Relaxed point defects in TiSi2 (Cmcm)

Each is one defect in a periodic cell, named by the atoms that it adds and removes. Nearby atoms may have rearranged, and its site needn't be the most stable one. Unless it was free, the lattice is the bulk crystal's, which may come from another functional.

Mn in place of one Ti atom (MnSi36Ti17, net moment 3.3 μB), relaxed in r2SCAN:
54
Lattice="5.2892 -6.7547 3.5666 5.2892 6.7547 3.5666 0 0 10.6998" pbc="T T T"
Ti 3.526 -1.41 2.676
Si 1.728 0.814 2.659
Si 3.527 3.367 2.678
Mn 5.289 -5.27 4.458
Si 3.523 -3.384 4.458
Si 1.762 -0.782 4.451
Si 5.289 -0.787 4.458
Ti 3.526 1.383 4.454
Si 5.289 3.377 4.458
Si 5.291 -3.398 6.245
Ti 3.532 -1.414 6.237
Ti 7.052 -1.41 6.24
Si 1.769 0.782 6.239
Si 5.289 0.785 6.243
Si 3.527 3.37 6.24
Si 7.052 3.367 6.239
Ti 5.288 5.357 6.245
Si 8.851 0.814 6.258
Ti 5.291 -5.359 8.046
Si 3.523 -3.377 8.028
Si 7.057 -3.379 8.029
Si 1.761 -0.773 8.031
Si 5.29 -0.801 8.023
Si 8.831 -0.773 8.022
Ti 3.525 1.385 8.029
Ti 7.046 1.387 8.024
Si 5.294 3.379 8.023
Si 5.289 -3.372 9.808
Ti 3.52 -1.39 9.811
Ti 7.059 -1.39 9.805
Si 1.726 0.818 9.828
Si 5.289 0.777 9.808
Si 8.852 0.818 9.789
Si 3.53 3.368 9.807
Si 7.048 3.368 9.809
Ti 5.289 5.361 9.808
Ti 5.287 -5.359 11.571
Si 3.521 -3.379 11.587
Si 7.055 -3.377 11.588
Si 1.748 -0.773 11.594
Si 5.289 -0.801 11.593
Si 8.818 -0.773 11.585
Ti 3.532 1.387 11.592
Ti 7.053 1.385 11.587
Si 5.285 3.379 11.593
Si 5.287 -3.398 13.371
Ti 7.047 -1.414 13.379
Si 5.29 0.785 13.373
Si 8.809 0.782 13.377
Si 7.051 3.37 13.376
Ti 5.29 5.357 13.371
Si 7.055 -3.384 15.158
Si 8.816 -0.782 15.165
Ti 7.053 1.383 15.162

Mn in place of one Si atom (MnSi35Ti18, net moment 3.9 μB), relaxed in r2SCAN:
54
Lattice="5.2892 -6.7547 3.5666 5.2892 6.7547 3.5666 0 0 10.6998" pbc="T T T"
Si 1.75 0.741 2.639
Ti 3.543 -1.38 2.68
Si 3.538 3.367 2.685
Si 3.519 -3.371 4.447
Ti 5.289 -5.369 4.458
Si 1.775 -0.774 4.473
Si 5.289 -0.731 4.458
Ti 3.457 1.36 4.451
Mn 5.289 3.398 4.458
Si 5.28 -3.381 6.236
Ti 3.535 -1.381 6.239
Ti 7.035 -1.38 6.237
Si 5.283 0.907 6.217
Si 3.535 3.365 6.229
Si 7.041 3.367 6.232
Si 8.829 0.741 6.278
Si 1.749 0.806 6.252
Ti 5.287 5.391 6.313
Ti 5.285 -5.371 8.016
Si 3.518 -3.366 8.028
Si 7.047 -3.364 8.017
Si 8.863 -0.921 8.025
Si 1.779 -0.788 8.011
Si 5.291 -0.742 8.003
Ti 3.512 1.387 8.042
Ti 7.059 1.387 8.035
Si 5.286 3.373 8.03
Si 5.289 -3.382 9.808
Ti 3.546 -1.387 9.806
Ti 7.032 -1.387 9.81
Si 1.76 0.739 9.835
Si 8.818 0.739 9.781
Si 5.289 0.795 9.808
Si 3.521 3.368 9.811
Si 7.058 3.368 9.805
Ti 5.289 5.358 9.808
Ti 5.293 -5.371 11.601
Si 3.531 -3.364 11.599
Si 7.06 -3.366 11.588
Si 1.715 -0.921 11.591
Si 8.799 -0.788 11.605
Si 5.288 -0.742 11.613
Ti 3.52 1.387 11.581
Ti 7.066 1.387 11.574
Si 5.292 3.373 11.586
Ti 5.291 5.391 13.303
Si 5.298 -3.381 13.381
Ti 7.043 -1.381 13.377
Si 8.829 0.806 13.365
Si 5.296 0.907 13.399
Si 7.044 3.365 13.388
Si 8.804 -0.774 15.144
Si 7.059 -3.371 15.169
Ti 7.121 1.36 15.165
